Relaxed structures: F-43m ZnS(110) on Pnma CaSnO3(010)

3 cells of ZnS(110) on 2 of CaSnO3(010), with [001] along [001]; the film is strained by +2.6% and −0.2% in the plane and −1.0% along its normal. The learned potential PET-MAD placed the film on the substrate, for up to three pairs of terminations. DFT then relaxed up to 6 Å on each side of the interface, with the rest of the substrate held and the rest of the film rigid, and the same atoms of each slab alone.

The interface (20 Ca, 60 O, 30 S, 20 Sn and 30 Zn atoms), relaxed in r2SCAN+rVV10:
160
Lattice="5.5101 0 0 0 11.3655 0 0 0 50.4" pbc="T T F"
O 3.226 2.615 6.676
O 5.038 5.455 6.678
O 3.226 8.298 6.676
O 5.038 11.138 6.678
Ca 2.883 0.353 6.866
Ca 5.385 3.196 6.866
Ca 2.883 6.036 6.866
Ca 5.385 8.879 6.866
O 1.038 1.751 8.242
O 1.718 4.591 8.243
O 1.038 7.433 8.242
O 1.718 10.274 8.243
Sn 0.018 0.011 8.634
Sn 2.738 2.852 8.633
Sn 0.018 5.694 8.634
Sn 2.738 8.534 8.633
O 3.804 1.102 9.055
O 4.463 3.944 9.055
O 3.804 6.785 9.055
O 4.463 9.626 9.055
O 0.571 0.222 10.608
Ca 5.439 2.531 10.622
O 2.184 3.063 10.608
Ca 2.826 5.372 10.622
O 0.571 5.904 10.608
Ca 5.439 8.214 10.622
O 2.184 8.746 10.608
Ca 2.826 11.055 10.622
O 3.842 1.141 12.151
O 4.423 3.982 12.151
O 3.842 6.824 12.151
O 4.423 9.665 12.151
Sn 0 0 12.576
Sn 2.755 2.841 12.576
Sn 0 5.683 12.576
Sn 2.755 8.524 12.576
O 1.087 1.7 13.002
O 1.668 4.542 13.002
O 1.087 7.383 13.002
O 1.668 10.224 13.002
Ca 2.678 0.306 14.548
O 3.325 2.624 14.548
Ca 0.077 3.147 14.548
O 4.94 5.465 14.548
Ca 2.678 5.989 14.548
O 3.325 8.307 14.548
Ca 0.077 8.83 14.548
O 4.94 11.148 14.548
O 1.087 1.7 16.094
O 1.668 4.542 16.094
O 1.087 7.383 16.094
O 1.668 10.224 16.094
Sn 0 0 16.519
Sn 2.755 2.841 16.519
Sn 0 5.683 16.519
Sn 2.755 8.524 16.519
O 3.842 1.141 16.945
O 4.423 3.982 16.945
O 3.842 6.824 16.945
O 4.423 9.665 16.945
O 0.57 0.218 18.491
Ca 5.433 2.535 18.491
O 2.185 3.059 18.491
Ca 2.832 5.377 18.491
O 0.57 5.9 18.491
Ca 5.433 8.218 18.491
O 2.185 8.742 18.491
Ca 2.832 11.059 18.491
O 4.418 3.973 20.029
O 3.861 6.824 19.984
O 4.418 9.69 20.025
O 3.831 1.145 20.084
Sn 2.757 8.504 20.42
Sn 5.508 0.011 20.462
Sn 2.761 2.859 20.491
Sn 5.503 5.671 20.455
O 1.079 7.381 20.816
O 1.098 1.699 20.909
O 1.664 4.537 20.888
O 1.655 10.222 20.856
O 3.396 8.293 22.322
Ca 0.099 8.844 22.311
Ca 2.655 0.326 22.393
O 4.907 5.42 22.416
O 3.332 2.673 22.535
Ca 0.103 3.104 22.506
Ca 2.662 5.915 22.48
O 4.906 11.171 22.478
O 1.147 7.349 23.719
O 1.599 10.087 23.794
O 1.266 1.531 23.927
O 1.483 4.448 23.938
Sn 2.769 8.513 24.214
Sn 5.466 5.829 24.344
Sn 0.045 11.319 24.416
Sn 2.72 2.896 24.532
O 3.717 6.82 24.677
O 4.384 9.569 24.875
O 4.044 1.277 25.11
O 4.29 4.16 25.059
Zn 5.009 8.762 26.598
S 0.602 6.681 26.745
S 1.13 2.957 26.8
S 0.747 10.736 26.835
Zn 4.929 1.357 26.892
Zn 4.936 4.555 26.897
Zn 2.192 6.753 28.469
S 3.536 8.675 28.469
Zn 2.273 10.618 28.592
S 3.603 1.144 28.726
S 3.564 4.87 28.677
Zn 2.226 2.99 28.785
S 0.857 6.813 30.441
Zn 4.921 8.666 30.406
Zn 5.026 1.065 30.543
Zn 4.991 4.95 30.512
S 0.847 10.54 30.468
S 0.785 3.012 30.56
S 3.586 1.105 32.363
Zn 2.219 2.999 32.364
S 3.586 4.894 32.363
Zn 2.219 6.788 32.364
S 3.586 8.682 32.363
Zn 2.219 10.576 32.364
Zn 4.974 1.105 34.243
S 0.831 2.999 34.242
Zn 4.974 4.894 34.243
S 0.831 6.788 34.242
Zn 4.974 8.682 34.243
S 0.831 10.576 34.242
S 3.586 1.105 36.122
Zn 2.219 2.999 36.122
S 3.586 4.894 36.122
Zn 2.219 6.788 36.122
S 3.586 8.682 36.122
Zn 2.219 10.576 36.122
Zn 4.974 1.105 38.002
S 0.831 2.999 38.001
Zn 4.974 4.894 38.002
S 0.831 6.788 38.001
Zn 4.974 8.682 38.002
S 0.831 10.576 38.001
S 3.604 1.112 39.895
Zn 2.228 3.006 39.85
S 3.604 4.901 39.895
Zn 2.228 6.795 39.85
S 3.604 8.689 39.895
Zn 2.228 10.583 39.85
S 0.832 3.011 41.74
S 0.832 6.799 41.74
S 0.832 10.588 41.74
Zn 4.97 1.117 41.834
Zn 4.97 4.905 41.834
Zn 4.97 8.694 41.834
Zn 2.599 3.015 43.177
Zn 2.599 6.803 43.177
Zn 2.599 10.592 43.177
S 3.664 1.119 43.739
S 3.664 4.908 43.739
S 3.664 8.696 43.739

The strained slab of F-43m ZnS(110) alone (30 S and 30 Zn atoms), relaxed in r2SCAN+rVV10:
60
Lattice="5.5101 0 0 0 11.3655 0 0 0 30.24" pbc="T T F"
S 0.914 3.003 6.564
S 0.911 6.792 6.565
S 0.913 10.58 6.563
Zn 5.356 1.111 7.125
Zn 5.356 4.897 7.124
Zn 5.356 8.688 7.127
Zn 2.219 3 8.468
Zn 2.218 6.789 8.468
Zn 2.217 10.577 8.466
S 3.589 1.104 8.563
S 3.59 4.895 8.565
S 3.588 8.684 8.564
Zn 4.986 1.101 10.449
S 0.852 2.995 10.409
S 0.851 6.784 10.409
Zn 4.986 8.678 10.45
S 0.852 10.572 10.409
Zn 4.986 4.89 10.45
S 3.587 1.094 12.301
Zn 2.22 2.988 12.302
S 3.587 4.883 12.301
Zn 2.22 6.777 12.302
S 3.587 8.671 12.301
Zn 2.22 10.565 12.302
Zn 4.975 1.094 14.181
S 0.832 2.988 14.18
Zn 4.975 4.883 14.181
S 0.832 6.777 14.18
Zn 4.975 8.671 14.181
S 0.832 10.565 14.18
S 3.587 1.094 16.059
Zn 2.22 2.988 16.06
S 3.587 4.883 16.059
Zn 2.22 6.777 16.06
S 3.587 8.671 16.059
Zn 2.22 10.565 16.06
Zn 4.975 1.094 17.939
S 0.832 2.988 17.939
Zn 4.975 4.883 17.939
S 0.832 6.777 17.939
Zn 4.975 8.671 17.939
S 0.832 10.565 17.939
S 3.606 1.101 19.833
Zn 2.229 2.995 19.788
S 3.606 4.889 19.833
Zn 2.229 6.784 19.788
S 3.606 8.678 19.833
Zn 2.229 10.572 19.788
S 0.833 3 21.678
S 0.833 6.788 21.678
S 0.833 10.577 21.678
Zn 4.972 1.106 21.772
Zn 4.972 4.894 21.772
Zn 4.972 8.683 21.772
Zn 2.6 3.003 23.115
Zn 2.6 6.792 23.115
Zn 2.6 10.581 23.115
S 3.666 1.108 23.677
S 3.666 4.897 23.677
S 3.666 8.685 23.677

The interface (20 Ca, 60 O, 30 S, 20 Sn and 30 Zn atoms), relaxed in r2SCAN+rVV10:
160
Lattice="5.5101 0 0 0 11.3655 0 0 0 50.4" pbc="T T F"
O 3.768 1.106 6.597
O 4.495 3.949 6.596
O 3.768 6.789 6.597
O 4.495 9.632 6.596
Sn 5.419 0.029 7.007
Sn 2.847 2.872 7.007
Sn 5.419 5.712 7.007
Sn 2.847 8.554 7.007
O 1.173 1.613 7.345
O 1.582 4.454 7.346
O 1.173 7.296 7.345
O 1.582 10.136 7.346
Ca 2.654 0.288 8.878
Ca 0.101 3.129 8.878
Ca 2.654 5.971 8.878
Ca 0.101 8.812 8.878
O 3.332 2.624 8.961
O 4.933 5.465 8.962
O 3.332 8.307 8.961
O 4.933 11.148 8.962
O 1.091 1.69 10.465
O 1.663 4.531 10.466
O 1.091 7.373 10.465
O 1.663 10.214 10.466
Sn 2.755 2.835 10.919
Sn 0 5.676 10.92
Sn 2.755 8.518 10.919
Sn 0 11.359 10.92
O 3.842 1.141 11.343
O 4.423 3.982 11.343
O 3.842 6.824 11.343
O 4.423 9.665 11.343
O 0.57 0.218 12.889
Ca 5.433 2.535 12.889
O 2.185 3.059 12.889
Ca 2.832 5.377 12.889
O 0.57 5.9 12.889
Ca 5.433 8.218 12.889
O 2.185 8.742 12.889
Ca 2.832 11.059 12.889
O 3.842 1.141 14.435
O 4.423 3.982 14.435
O 3.842 6.824 14.435
O 4.423 9.665 14.435
Sn 0 0 14.86
Sn 2.755 2.841 14.86
Sn 0 5.683 14.86
Sn 2.755 8.524 14.86
O 1.087 1.7 15.286
O 1.668 4.542 15.286
O 1.087 7.383 15.286
O 1.668 10.224 15.286
Ca 2.678 0.306 16.831
O 3.325 2.624 16.831
Ca 0.077 3.147 16.831
O 4.94 5.465 16.831
Ca 2.678 5.989 16.831
O 3.325 8.307 16.831
Ca 0.077 8.83 16.831
O 4.94 11.148 16.831
O 1.087 1.7 18.377
O 1.668 4.542 18.377
O 1.087 7.383 18.377
O 1.668 10.224 18.377
Sn 0 0 18.803
Sn 2.755 2.841 18.803
Sn 0 5.683 18.803
Sn 2.755 8.524 18.803
O 3.842 1.141 19.228
O 4.423 3.982 19.228
O 3.842 6.824 19.228
O 4.423 9.665 19.228
Ca 5.437 2.517 20.721
Ca 2.826 11.051 20.744
O 0.583 0.188 20.752
O 2.17 3.083 20.757
Ca 2.823 5.385 20.755
O 0.57 5.929 20.779
Ca 5.432 8.217 20.772
O 2.197 8.736 20.804
O 3.853 1.141 22.213
O 4.453 3.979 22.255
O 3.821 6.78 22.32
O 4.441 9.671 22.349
Sn 5.486 0.023 22.721
Sn 2.754 2.857 22.709
Sn 5.502 5.683 22.77
Sn 2.752 8.528 22.788
O 1.104 1.667 23.062
O 1.663 4.564 23.163
O 1.049 7.381 23.231
O 1.622 10.229 23.222
Ca 5.399 3.054 24.34
Ca 2.688 0.409 24.626
O 3.285 2.559 24.592
Ca 2.785 6.059 24.596
Ca 5.484 8.937 24.556
O 3.383 8.268 24.659
O 4.902 5.276 24.785
O 4.93 11.356 24.77
Zn 5.369 0.683 26.61
Zn 5.352 4.868 26.685
S 0.957 2.752 26.818
S 1.261 6.652 26.91
S 1.336 10.278 26.869
Zn 0.211 8.484 27.621
S 3.939 0.886 28.545
Zn 2.492 2.756 28.529
S 3.92 4.641 28.574
Zn 2.592 6.491 28.775
Zn 2.605 10.415 28.782
S 3.888 8.454 28.86
Zn 5.272 0.92 30.498
S 1.196 2.763 30.529
Zn 5.274 4.61 30.507
S 1.15 6.521 30.603
S 1.15 10.374 30.596
Zn 5.365 8.446 30.673
S 3.92 0.87 32.443
Zn 2.552 2.764 32.444
S 3.92 4.658 32.443
Zn 2.552 6.552 32.444
S 3.92 8.447 32.443
Zn 2.552 10.341 32.444
Zn 5.307 0.87 34.324
S 1.165 2.764 34.323
Zn 5.307 4.658 34.324
S 1.165 6.552 34.323
Zn 5.307 8.447 34.324
S 1.165 10.341 34.323
S 3.92 0.87 36.202
Zn 2.552 2.764 36.203
S 3.92 4.658 36.202
Zn 2.552 6.552 36.203
S 3.92 8.447 36.202
Zn 2.552 10.341 36.203
Zn 5.307 0.87 38.082
S 1.165 2.764 38.081
Zn 5.307 4.658 38.082
S 1.165 6.552 38.081
Zn 5.307 8.447 38.082
S 1.165 10.341 38.081
Zn 2.562 2.771 39.931
Zn 2.562 6.559 39.931
Zn 2.562 10.348 39.931
S 3.938 0.876 39.975
S 3.938 4.665 39.975
S 3.938 8.453 39.975
S 1.165 2.775 41.82
S 1.165 6.564 41.82
S 1.165 10.352 41.82
Zn 5.304 0.881 41.915
Zn 5.304 4.67 41.915
Zn 5.304 8.458 41.915
Zn 2.932 2.779 43.258
Zn 2.932 6.567 43.258
Zn 2.932 10.356 43.258
S 3.998 0.884 43.819
S 3.998 4.672 43.819
S 3.998 8.461 43.819
